Relaxed structures from a DFT study of interstitial C at the coincidence interface of B20 CoSi(001) with Ti-terminated TiN(111)

They can include metastable forms and reference structures, such as a clean host or a free molecule. Learned potentials proposed many of the starting structures, and made any amorphous part.

A periodic cell (CCo72N45Si72Ti60), relaxed in r2SCAN with the first 54 atoms held:
250
Lattice="8.7644 0 0 -4.3822 13.1466 0 -0.7296 0.1152 23.0593" pbc="T T T"
N 1.45 0.997 18.618
N 7.294 0.954 18.637
N 2.917 3.534 18.581
N 0.014 3.611 18.566
N 5.823 3.569 18.634
N -1.472 6.168 18.585
N 1.44 6.208 18.599
N 4.365 6.162 18.616
N 4.38 0.949 18.683
N -2.945 8.817 18.679
N -0.006 8.824 18.674
N 2.901 8.774 18.662
N -1.475 11.44 18.699
N -4.361 11.509 18.673
N 1.457 11.472 18.734
Ti 2.895 5.268 19.647
Ti -1.435 2.768 19.661
Ti -1.472 7.897 19.737
Ti 2.973 10.552 19.706
Ti 0.004 0.122 19.779
Ti 2.877 0.099 19.753
Ti 4.371 2.693 19.843
Ti 1.453 2.789 19.82
Ti 5.835 5.296 19.815
Ti -0.015 5.352 19.8
Ti 4.337 7.865 19.83
Ti -2.953 10.542 19.849
Ti 1.444 7.903 19.906
Ti -0.01 10.596 19.942
Ti 1.472 13.241 19.915
Co -0.924 4.048 21.729
Co 3.558 4.154 21.725
Si 2.731 1.835 21.796
Si -1.687 6.347 21.818
Si 2.69 6.474 21.803
Si 6.923 1.785 21.872
Co -0.784 8.612 21.863
Co 3.519 8.699 21.856
Co -0.718 12.825 21.891
Co 3.406 12.785 21.879
Si -1.666 10.73 22
Si 2.469 10.727 22.034
Si 1.313 4.169 22.196
Si -3.056 12.839 22.184
Si 5.69 4.057 22.405
Si -3.041 8.518 22.393
Co 0.435 1.923 22.494
Co 0.453 6.366 22.608
Co 4.849 6.366 22.59
Si 1.326 8.508 22.609
Co 4.795 1.92 22.721
Co -3.926 10.729 22.677
Si 1.307 12.811 22.71
Co 0.402 10.696 22.89
Co -1.047 5.256 0.846
Co 3.319 5.261 0.804
Co 3.296 0.84 0.853
Co 7.746 0.882 0.945
Si -0.146 3.104 0.877
Si 4.175 3.125 0.885
Si -0.173 7.497 0.946
Si 4.234 7.516 0.931
Co -1.076 9.616 0.973
Co 3.335 9.652 1.015
Si -0.209 11.886 1.049
Si 4.239 11.87 1.02
Si 1.192 0.919 1.694
Si 1.194 5.288 1.671
Si 5.569 5.297 1.667
Si 5.555 0.928 1.778
Co 2.061 3.05 1.757
Co 6.461 3.061 1.779
Co -2.32 7.442 1.803
Co 2.073 7.438 1.808
Si -3.196 9.687 1.77
Si 1.183 9.671 1.863
Co -2.327 11.831 1.866
Co 2.071 11.835 1.902
Co -0.141 3.986 3.036
Co 4.236 3.988 3.027
Si 3.351 1.749 3.116
Si 7.755 1.756 3.139
Si -1.016 6.113 3.099
Si 3.372 6.117 3.09
Co -0.158 8.349 3.11
Co 4.239 8.363 3.1
Co -0.153 12.767 3.136
Co 4.248 12.77 3.13
Si -1.027 10.508 3.191
Si 3.377 10.521 3.204
Si 1.987 3.934 3.895
Si 6.377 3.937 3.905
Co 1.125 1.795 3.996
Co 5.499 1.797 3.998
Co 1.115 6.175 3.968
Co 5.499 6.172 3.964
Si -2.387 8.317 3.955
Si 1.995 8.314 3.961
Co -3.259 10.566 4.043
Si -2.398 12.707 3.985
Si 1.99 12.708 4.003
Co 1.112 10.566 4.055
Co -1.079 5.256 5.244
Co 3.292 5.255 5.226
Co 3.296 0.88 5.288
Co 7.692 0.885 5.294
Si -0.211 3.116 5.301
Si 4.167 3.112 5.278
Si -0.214 7.497 5.331
Si 4.176 7.506 5.306
Co -1.089 9.646 5.321
Co 3.29 9.652 5.313
Si -0.215 11.881 5.38
Si 4.177 11.889 5.38
Co 2.019 3.057 6.149
Si 1.143 5.31 6.098
Si 5.548 5.297 6.08
Si 1.147 0.924 6.165
Si 5.548 0.922 6.152
Co 6.427 3.056 6.163
Co -2.356 7.457 6.181
Co 2.007 7.472 6.169
Si -3.222 9.707 6.179
Si 1.148 9.706 6.193
Co 2.032 11.841 6.244
Co -2.355 11.835 6.251
Co -0.176 3.997 7.432
Co 4.228 3.977 7.379
Si 3.333 6.147 7.407
Co 4.202 8.399 7.441
Si 3.338 1.742 7.505
Si -1.061 6.122 7.533
Co -0.188 8.376 7.489
Co -0.141 12.759 7.501
Co 4.217 12.776 7.521
Si 7.732 1.756 7.604
Si -1.046 10.523 7.621
Si 3.343 10.545 7.6
Si 1.939 3.922 8.235
Co 5.462 6.158 8.249
Co 5.524 1.79 8.349
Si 6.391 3.964 8.285
Co 1.058 6.201 8.33
Si -2.423 8.33 8.327
Si 1.967 8.326 8.323
Co 1.072 1.826 8.438
Co 1.094 10.569 8.436
Si -2.434 12.697 8.39
Si 2.008 12.714 8.413
Co -3.303 10.575 8.466
Co 3.257 5.237 9.434
Co 3.287 0.858 9.621
Si 4.175 3.105 9.632
Si 4.135 7.461 9.668
Co 3.285 9.601 9.706
Co -0.998 5.179 9.756
Co -1.074 9.573 9.774
Co 7.685 0.861 9.872
Si -0.166 7.468 9.913
Si -0.211 11.867 9.945
Si -0.17 3.058 10.149
Si 4.175 11.79 10.127
Si 5.271 5.195 10.295
Si 1.254 5.194 10.374
Co -2.509 7.309 10.397
Si 5.405 0.988 10.484
Co 2.166 3.1 10.46
Co 6.27 3.148 10.476
Co 2.071 7.329 10.479
Si -3.268 9.502 10.527
Si 1.175 9.587 10.538
Si 1.237 0.947 10.562
Co -2.343 11.784 10.62
Co 1.94 11.872 10.618
C -1.213 6.356 11.271
Ti 4.408 2.692 12.446
Ti 2.932 5.324 12.426
Ti 4.373 8.037 12.449
Ti 2.919 0.088 12.502
Ti -4.386 13.141 12.542
Ti 7.321 2.65 12.585
Ti 1.427 2.684 12.609
Ti -0.011 5.392 12.568
Ti 5.978 5.413 12.589
Ti -1.444 8.002 12.569
Ti 1.473 8.028 12.631
Ti -0.009 10.617 12.556
Ti 2.915 10.569 12.552
Ti -2.927 10.655 12.701
Ti 1.498 13.159 12.689
N 4.406 4.45 13.611
N -0.004 1.78 13.742
N 2.937 1.825 13.669
N 5.843 1.826 13.719
N -1.426 4.411 13.7
N 1.497 4.465 13.696
N 2.937 7.093 13.677
N 5.845 7.151 13.699
N -1.463 9.753 13.738
N -0.007 12.36 13.722
N 0.015 7.106 13.757
N 4.375 9.717 13.757
N 1.463 9.762 13.777
N 2.938 12.309 13.784
N -2.915 12.386 13.769
Ti 1.464 0.95 14.931
Ti 4.378 0.958 14.94
Ti 0.002 3.584 14.94
Ti 2.956 3.58 14.867
Ti 5.836 3.572 14.876
Ti -1.459 6.204 14.935
Ti 1.493 6.197 14.891
Ti 4.381 6.199 14.855
Ti -2.921 8.845 14.944
Ti 2.932 8.834 14.942
Ti 7.317 0.944 14.958
Ti -0.007 8.867 14.961
Ti -1.435 11.482 14.962
Ti 1.452 11.455 14.961
Ti 4.368 11.476 14.986
N 2.936 5.333 16.128
N 5.833 5.336 16.145
N 1.478 2.708 16.155
N 4.387 2.702 16.151
N 7.297 2.705 16.154
N 0.004 5.344 16.156
N -1.468 7.965 16.19
N 1.456 7.968 16.188
N 4.378 7.956 16.171
N -2.918 10.588 16.219
N -0.005 10.589 16.229
N 2.916 10.577 16.214
N -4.381 13.218 16.201
N -1.45 13.215 16.198
N 1.448 13.212 16.212
Ti 0.012 1.823 17.406
Ti 2.919 1.831 17.416
Ti 5.827 1.815 17.42
Ti 1.446 4.442 17.359
Ti 4.397 4.444 17.396
Ti -1.477 4.468 17.405
Ti 0.003 7.085 17.422
Ti 2.914 7.093 17.422
Ti 5.82 7.079 17.426
Ti -2.929 12.325 17.43
Ti -1.465 9.723 17.488
Ti 1.441 9.719 17.485
Ti 4.379 9.71 17.467
Ti 0.009 12.328 17.504
Ti 2.908 12.357 17.472

A periodic cell (CCo72N45Si72Ti60), relaxed in r2SCAN with the first 54 atoms held:
250
Lattice="8.7644 0 0 -4.3822 13.1466 0 -0.7296 0.1152 23.0593" pbc="T T T"
N 1.45 0.997 18.618
N 7.294 0.954 18.637
N 2.917 3.534 18.581
N 0.014 3.611 18.566
N 5.823 3.569 18.634
N -1.472 6.168 18.585
N 1.44 6.208 18.599
N 4.365 6.162 18.616
N 4.38 0.949 18.683
N -2.945 8.817 18.679
N -0.006 8.824 18.674
N 2.901 8.774 18.662
N -1.475 11.44 18.699
N -4.361 11.509 18.673
N 1.457 11.472 18.734
Ti 2.895 5.268 19.647
Ti -1.435 2.768 19.661
Ti -1.472 7.897 19.737
Ti 2.973 10.552 19.706
Ti 0.004 0.122 19.779
Ti 2.877 0.099 19.753
Ti 4.371 2.693 19.843
Ti 1.453 2.789 19.82
Ti 5.835 5.296 19.815
Ti -0.015 5.352 19.8
Ti 4.337 7.865 19.83
Ti -2.953 10.542 19.849
Ti 1.444 7.903 19.906
Ti -0.01 10.596 19.942
Ti 1.472 13.241 19.915
Co -0.924 4.048 21.729
Co 3.558 4.154 21.725
Si 2.731 1.835 21.796
Si -1.687 6.347 21.818
Si 2.69 6.474 21.803
Si 6.923 1.785 21.872
Co -0.784 8.612 21.863
Co 3.519 8.699 21.856
Co -0.718 12.825 21.891
Co 3.406 12.785 21.879
Si -1.666 10.73 22
Si 2.469 10.727 22.034
Si 1.313 4.169 22.196
Si -3.056 12.839 22.184
Si 5.69 4.057 22.405
Si -3.041 8.518 22.393
Co 0.435 1.923 22.494
Co 0.453 6.366 22.608
Co 4.849 6.366 22.59
Si 1.326 8.508 22.609
Co 4.795 1.92 22.721
Co -3.926 10.729 22.677
Si 1.307 12.811 22.71
Co 0.402 10.696 22.89
Co -1.021 5.253 0.844
Co 3.341 5.26 0.802
Co 3.318 0.838 0.853
Co 7.771 0.878 0.942
Si -0.12 3.104 0.877
Si 4.198 3.127 0.889
Si -0.149 7.498 0.946
Si 4.257 7.518 0.93
Co -1.053 9.614 0.974
Co 3.36 9.65 1.012
Si 4.263 11.871 1.021
Si -0.187 11.888 1.052
Si 1.22 0.917 1.693
Si 1.225 5.287 1.669
Si 5.599 5.295 1.664
Si 5.585 0.926 1.777
Co 2.091 3.046 1.763
Co 6.494 3.056 1.779
Co -2.289 7.439 1.804
Co 2.104 7.434 1.81
Si -3.167 9.687 1.768
Si 1.216 9.671 1.861
Co -2.297 11.827 1.872
Co 2.102 11.832 1.903
Co -0.088 3.98 3.037
Co 4.282 3.983 3.03
Si 3.398 1.746 3.118
Si 7.803 1.752 3.137
Si -0.965 6.111 3.093
Si 3.419 6.114 3.089
Co -0.107 8.345 3.11
Co 4.287 8.358 3.102
Co -0.107 12.761 3.14
Co 4.295 12.764 3.132
Si -0.979 10.507 3.189
Si 3.425 10.518 3.203
Si 2.045 3.93 3.901
Si 6.431 3.933 3.9
Co 1.182 1.788 3.996
Co 5.549 1.787 3.994
Co 1.175 6.17 3.966
Co 5.553 6.165 3.955
Si -2.333 8.315 3.951
Si 2.053 8.31 3.965
Co -3.206 10.56 4.045
Si -2.346 12.703 3.991
Si 2.042 12.702 4.005
Co 1.165 10.559 4.056
Co -1.001 5.25 5.231
Co 3.369 5.246 5.229
Co 3.361 0.874 5.293
Co 7.762 0.874 5.29
Si -0.133 3.108 5.294
Si 4.237 3.108 5.289
Si -0.135 7.498 5.323
Si 4.25 7.497 5.308
Co -1.018 9.641 5.316
Co 3.362 9.641 5.315
Si -0.151 11.876 5.385
Si 4.243 11.88 5.384
Si 5.615 0.906 6.149
Co 6.5 3.036 6.127
Si 1.232 5.306 6.096
Si 5.627 5.288 6.066
Si 1.22 0.921 6.173
Co 2.106 3.052 6.168
Co -2.273 7.46 6.161
Co 2.099 7.459 6.182
Si -3.143 9.7 6.181
Si 1.226 9.698 6.19
Co 2.102 11.829 6.245
Co -2.286 11.828 6.258
Co -0.056 3.976 7.407
Co 4.314 3.982 7.409
Si 3.423 6.129 7.44
Co 4.298 8.384 7.446
Si 3.413 1.736 7.524
Si -0.93 6.129 7.486
Co -0.093 8.369 7.477
Co -0.07 12.748 7.513
Co -4.465 12.757 7.525
Si 7.825 1.738 7.584
Si -0.965 10.514 7.621
Si 3.423 10.528 7.607
Si 6.525 3.904 8.201
Co 5.603 6.166 8.221
Co 5.605 1.777 8.34
Si 2.061 3.944 8.274
Co 1.174 6.189 8.328
Si -2.302 8.302 8.336
Si 2.033 8.325 8.338
Co 1.158 1.829 8.442
Co 1.181 10.555 8.446
Si -2.359 12.684 8.402
Si 2.087 12.7 8.409
Co -3.221 10.552 8.476
Co 3.359 0.846 9.644
Co -0.941 5.189 9.627
Co 3.427 5.306 9.572
Si 4.247 7.5 9.607
Si 4.259 3.082 9.663
Co 3.385 9.569 9.742
Co 7.766 0.852 9.846
Co -0.995 9.542 9.764
Si -0.135 7.39 10.015
Si -0.135 11.856 9.951
Si 4.252 11.763 10.148
Si -0.091 3.072 10.19
Si 5.611 5.085 10.152
Si 1.276 5.191 10.368
Si 5.494 0.968 10.478
Co 2.237 3.104 10.467
Co 6.379 3.1 10.452
Co -2.406 7.227 10.497
Co 2.118 7.354 10.483
Si -3.146 9.494 10.548
Si 1.238 9.58 10.543
Si 1.295 0.939 10.563
Co -2.268 11.761 10.627
Co 2.017 11.871 10.625
C 4.489 6.233 11.151
Ti 4.378 2.636 12.447
Ti 2.912 5.361 12.445
Ti 4.377 7.975 12.43
Ti 2.898 0.072 12.527
Ti -0.038 5.39 12.511
Ti -1.488 8.069 12.547
Ti -0.018 10.625 12.539
Ti -4.401 13.143 12.529
Ti 1.402 2.684 12.609
Ti 7.298 2.655 12.578
Ti 5.814 5.384 12.621
Ti 1.423 8.034 12.641
Ti 2.905 10.573 12.573
Ti -2.957 10.653 12.727
Ti 1.478 13.151 12.705
N 4.359 4.442 13.629
N -0.022 1.781 13.738
N 2.907 1.826 13.677
N 5.827 1.818 13.725
N -1.466 4.43 13.66
N 1.422 4.48 13.67
N -0.039 7.108 13.7
N 2.905 7.105 13.692
N 5.822 7.144 13.712
N -1.484 9.76 13.747
N -0.025 12.351 13.733
N 4.352 9.728 13.769
N 1.448 9.761 13.783
N 2.925 12.311 13.793
N -2.934 12.394 13.777
Ti 1.45 0.954 14.934
Ti 4.358 0.961 14.945
Ti -0.033 3.599 14.929
Ti 2.921 3.591 14.854
Ti 5.817 3.561 14.882
Ti -1.471 6.21 14.902
Ti 1.437 6.203 14.883
Ti 4.347 6.214 14.901
Ti -2.947 8.841 14.946
Ti -0.03 8.852 14.948
Ti 7.3 0.947 14.957
Ti 2.913 8.845 14.953
Ti -1.45 11.477 14.965
Ti 1.432 11.452 14.969
Ti 4.354 11.49 15.001
N 4.366 2.705 16.148
N -0.017 5.348 16.146
N 2.907 5.335 16.133
N 5.822 5.337 16.143
N 1.459 2.714 16.154
N 7.281 2.704 16.157
N -1.481 7.962 16.185
N 1.441 7.969 16.187
N 4.365 7.958 16.181
N -2.929 10.589 16.224
N -0.016 10.587 16.231
N 2.904 10.58 16.218
N -4.392 13.226 16.206
N -1.462 13.215 16.203
N 1.438 13.213 16.216
Ti 0.005 1.825 17.405
Ti 2.914 1.833 17.417
Ti 5.823 1.817 17.42
Ti 1.439 4.446 17.353
Ti 4.389 4.441 17.398
Ti -1.485 4.47 17.396
Ti -0.005 7.081 17.416
Ti 2.903 7.091 17.422
Ti 5.816 7.078 17.426
Ti -2.934 12.329 17.433
Ti -1.469 9.726 17.486
Ti 1.434 9.718 17.486
Ti 4.373 9.707 17.469
Ti 0.004 12.33 17.508
Ti 2.904 12.356 17.473

A periodic cell (CCo72N45Si72Ti60), relaxed in r2SCAN with the first 54 atoms held:
250
Lattice="8.7644 0 0 -4.3822 13.1466 0 -0.7296 0.1152 23.0593" pbc="T T T"
N 1.45 0.997 18.618
N 7.294 0.954 18.637
N 2.917 3.534 18.581
N 0.014 3.611 18.566
N 5.823 3.569 18.634
N -1.472 6.168 18.585
N 1.44 6.208 18.599
N 4.365 6.162 18.616
N 4.38 0.949 18.683
N -2.945 8.817 18.679
N -0.006 8.824 18.674
N 2.901 8.774 18.662
N -1.475 11.44 18.699
N -4.361 11.509 18.673
N 1.457 11.472 18.734
Ti 2.895 5.268 19.647
Ti -1.435 2.768 19.661
Ti -1.472 7.897 19.737
Ti 2.973 10.552 19.706
Ti 0.004 0.122 19.779
Ti 2.877 0.099 19.753
Ti 4.371 2.693 19.843
Ti 1.453 2.789 19.82
Ti 5.835 5.296 19.815
Ti -0.015 5.352 19.8
Ti 4.337 7.865 19.83
Ti -2.953 10.542 19.849
Ti 1.444 7.903 19.906
Ti -0.01 10.596 19.942
Ti 1.472 13.241 19.915
Co -0.924 4.048 21.729
Co 3.558 4.154 21.725
Si 2.731 1.835 21.796
Si -1.687 6.347 21.818
Si 2.69 6.474 21.803
Si 6.923 1.785 21.872
Co -0.784 8.612 21.863
Co 3.519 8.699 21.856
Co -0.718 12.825 21.891
Co 3.406 12.785 21.879
Si -1.666 10.73 22
Si 2.469 10.727 22.034
Si 1.313 4.169 22.196
Si -3.056 12.839 22.184
Si 5.69 4.057 22.405
Si -3.041 8.518 22.393
Co 0.435 1.923 22.494
Co 0.453 6.366 22.608
Co 4.849 6.366 22.59
Si 1.326 8.508 22.609
Co 4.795 1.92 22.721
Co -3.926 10.729 22.677
Si 1.307 12.811 22.71
Co 0.402 10.696 22.89
Co 3.296 0.827 0.85
Co -1.046 5.244 0.846
Co 3.319 5.251 0.804
Co 7.748 0.869 0.943
Si -0.146 3.093 0.875
Si 4.173 3.114 0.884
Si -0.173 7.482 0.948
Si 4.234 7.502 0.933
Co -1.074 9.601 0.972
Co 3.337 9.637 1.014
Si -0.211 11.871 1.048
Si 4.238 11.854 1.019
Si 1.192 0.895 1.692
Si 1.194 5.269 1.671
Si 5.569 5.277 1.667
Si 5.553 0.906 1.774
Co 2.061 3.03 1.755
Co 6.462 3.042 1.777
Co -2.318 7.418 1.806
Co 2.075 7.415 1.81
Si -3.195 9.661 1.77
Si 1.184 9.645 1.86
Co -2.325 11.802 1.866
Co 2.073 11.807 1.9
Co -0.141 3.958 3.037
Co 4.236 3.961 3.026
Si 3.35 1.718 3.108
Si 7.753 1.726 3.132
Si -1.015 6.083 3.106
Si 3.374 6.089 3.096
Co -0.153 8.316 3.117
Co 4.244 8.33 3.107
Co -0.152 12.731 3.134
Co 4.248 12.734 3.128
Si -1.026 10.471 3.193
Si 3.377 10.482 3.208
Si 1.988 3.9 3.894
Si 6.376 3.902 3.905
Co 1.124 1.756 3.99
Co 5.497 1.757 3.989
Co 1.119 6.135 3.975
Co 5.504 6.134 3.97
Si -2.384 8.272 3.963
Si 1.999 8.27 3.97
Co -3.255 10.513 4.049
Si -2.4 12.659 3.98
Si 1.985 12.66 3.998
Co 1.116 10.515 4.059
Co 3.298 5.214 5.23
Co 3.297 0.831 5.269
Co 7.689 0.829 5.274
Si -0.212 3.069 5.296
Si 4.166 3.071 5.269
Co -1.071 5.207 5.255
Si -0.207 7.443 5.343
Si 4.187 7.457 5.324
Co -1.084 9.588 5.325
Co 3.303 9.592 5.323
Si -0.217 11.824 5.371
Si 4.175 11.826 5.37
Si 1.148 0.858 6.139
Si 5.532 0.857 6.131
Co 2.02 3.011 6.133
Co 6.416 3 6.149
Si 1.144 5.25 6.108
Si 5.552 5.247 6.089
Co -2.348 7.393 6.201
Co 2.024 7.412 6.185
Si -3.217 9.638 6.195
Si 1.158 9.64 6.195
Co -2.354 11.766 6.239
Co 2.034 11.772 6.236
Co 4.218 3.928 7.38
Si 3.355 6.095 7.431
Si 7.694 1.63 7.517
Si 3.33 1.679 7.472
Co -0.208 3.903 7.461
Co -0.167 8.31 7.497
Co 4.233 8.323 7.49
Co -0.154 12.689 7.489
Co 4.212 12.692 7.497
Si -1.051 6.056 7.553
Si -1.044 10.452 7.614
Si 3.35 10.464 7.621
Si 1.94 3.873 8.22
Co 5.488 1.71 8.331
Si 6.355 3.881 8.28
Co 1.067 6.134 8.327
Co 5.493 6.088 8.309
Co 1.076 1.733 8.369
Si -2.386 8.236 8.372
Si 1.982 8.259 8.351
Co 1.104 10.489 8.436
Si -2.451 12.614 8.373
Si 1.992 12.629 8.397
Co -3.299 10.492 8.492
Co 3.276 5.182 9.462
Co 3.242 0.804 9.585
Si 4.11 3.045 9.62
Si -0.384 2.867 9.682
Co 7.645 0.752 9.847
Co -1.071 5.077 9.796
Si 4.199 7.367 9.776
Co -1.06 9.516 9.761
Co 3.319 9.504 9.759
Si -0.186 7.37 9.937
Si -0.23 11.803 9.903
Si 4.17 11.694 10.194
Co 2.082 3.051 10.441
Si 5.307 5.116 10.371
Si 1.286 5.244 10.362
Si 1.206 0.885 10.533
Si 5.323 0.881 10.459
Co 6.182 3.003 10.455
Co -2.376 7.183 10.516
Co 2.071 7.295 10.518
Si 1.168 9.54 10.546
Si -3.201 9.418 10.56
Co -2.344 11.751 10.616
Co 1.908 11.815 10.608
C 0.205 3.892 11.125
Ti 4.432 2.704 12.447
Ti 2.935 0.11 12.484
Ti 7.391 2.77 12.515
Ti 2.99 5.379 12.451
Ti 4.378 8.037 12.478
Ti -1.495 8.072 12.536
Ti -0.002 10.652 12.549
Ti 1.44 2.717 12.633
Ti -0.003 5.401 12.585
Ti 1.465 8.044 12.649
Ti 2.908 10.586 12.562
Ti -4.375 13.155 12.551
Ti 5.907 5.42 12.663
Ti -2.938 10.667 12.7
Ti 1.516 13.195 12.682
N -0.002 1.815 13.72
N 2.951 1.844 13.669
N 5.866 1.857 13.696
N -1.427 4.459 13.708
N 1.495 4.513 13.688
N 4.412 4.468 13.652
N 2.931 7.121 13.705
N -0.011 7.167 13.711
N 5.84 7.178 13.721
N -1.467 9.779 13.739
N 0.001 12.387 13.709
N 4.367 9.737 13.764
N 1.458 9.782 13.781
N 2.942 12.331 13.778
N -2.908 12.404 13.768
Ti 1.473 0.968 14.924
Ti 4.37 0.975 14.929
Ti 7.33 0.974 14.942
Ti 0.004 3.609 14.936
Ti 2.958 3.607 14.876
Ti 5.855 3.583 14.88
Ti -1.453 6.245 14.923
Ti 1.472 6.229 14.891
Ti 4.373 6.226 14.892
Ti -2.927 8.864 14.949
Ti -0.017 8.877 14.948
Ti 2.925 8.855 14.952
Ti -1.433 11.503 14.955
Ti 1.452 11.482 14.96
Ti 4.364 11.498 14.99
N 4.39 2.713 16.147
N 2.928 5.346 16.135
N 0.002 0.087 16.196
N 2.937 0.083 16.195
N 5.836 0.081 16.207
N 1.479 2.719 16.158
N 7.3 2.715 16.157
N 5.837 5.349 16.153
N 0.001 5.362 16.157
N -1.47 7.981 16.192
N 1.451 7.985 16.195
N 4.376 7.973 16.183
N -2.918 10.603 16.22
N -0.006 10.606 16.228
N 2.914 10.592 16.216
Ti 0.012 1.83 17.403
Ti 2.921 1.833 17.418
Ti 5.828 1.819 17.416
Ti 4.397 4.446 17.402
Ti -1.477 4.474 17.403
Ti 1.446 4.451 17.36
Ti 0.002 7.093 17.424
Ti 2.91 7.095 17.422
Ti 5.821 7.085 17.429
Ti -2.929 12.335 17.425
Ti -1.464 9.73 17.486
Ti 1.438 9.727 17.485
Ti 4.378 9.716 17.471
Ti 0.009 12.335 17.505
Ti 2.909 12.361 17.472
